Relaxed structures from a DFT study of perovskite KNbO3; (001) film at 0% biaxial strain

They can include metastable forms, forms that only their symmetry keeps from distorting, and reference structures, such as a clean host or a free molecule. Many lattices were held, and may come from another functional. Learned potentials proposed many of the starting structures, and made any amorphous part.

A crystal, started in the perovskite structure (KNbO3), loosely relaxed in PBEsol while clamped as a (001) film:
{"group": "Pc", "cell": {"a": 4.005, "b": 4.005, "c": 8.027, "beta": 90.12}, "sites": [["K", "2a", 0.0066, 0.4981, 0.9973], ["Nb", "2a", 0.517, 0.0174, 0.7416], ["O", "2a", 0.4919, 0.4941, 0.7556], ["O", "2a", 0.4921, 0.0003, 0.5064], ["O", "2a", 0.9903, 0.0064, 0.2554]]}

A crystal, started in the perovskite structure (KNbO3), relaxed in PBEsol while clamped as a (001) film:
{"group": "Cm", "cell": {"a": 5.664, "b": 5.664, "c": 4.005, "beta": 90.15}, "sites": [["K", "2a", 0.0106, 0, 0.9855], ["Nb", "2a", 0.0212, 0.5, 0.4749], ["O", "2a", 0.4959, 0, 0.0016], ["O", "4b", 0.2453, 0.2508, 0.5002]]}

A crystal, started in the perovskite structure (KNbO3), relaxed in r2SCAN+rVV10 while clamped as a (001) film:
{"group": "Cm", "cell": {"a": 5.667, "b": 5.667, "c": 4.007, "beta": 90.17}, "sites": [["K", "2a", 0.0102, 0, 0.9858], ["Nb", "2a", 0.0218, 0.5, 0.4743], ["O", "2a", 0.496, 0, 0.002], ["O", "4b", 0.2451, 0.251, 0.5002]]}

A crystal, started in the perovskite structure (KNbO3), relaxed in LDA while clamped as a (001) film:
{"group": "Cm", "cell": {"a": 5.606, "b": 5.606, "c": 3.964, "beta": 90.08}, "sites": [["K", "2a", 0.0095, 0, 0.9866], ["Nb", "2a", 0.0171, 0.5, 0.479], ["O", "2a", 0.4969, 0, 0.9982], ["O", "4b", 0.2474, 0.2495, 0.4993]]}
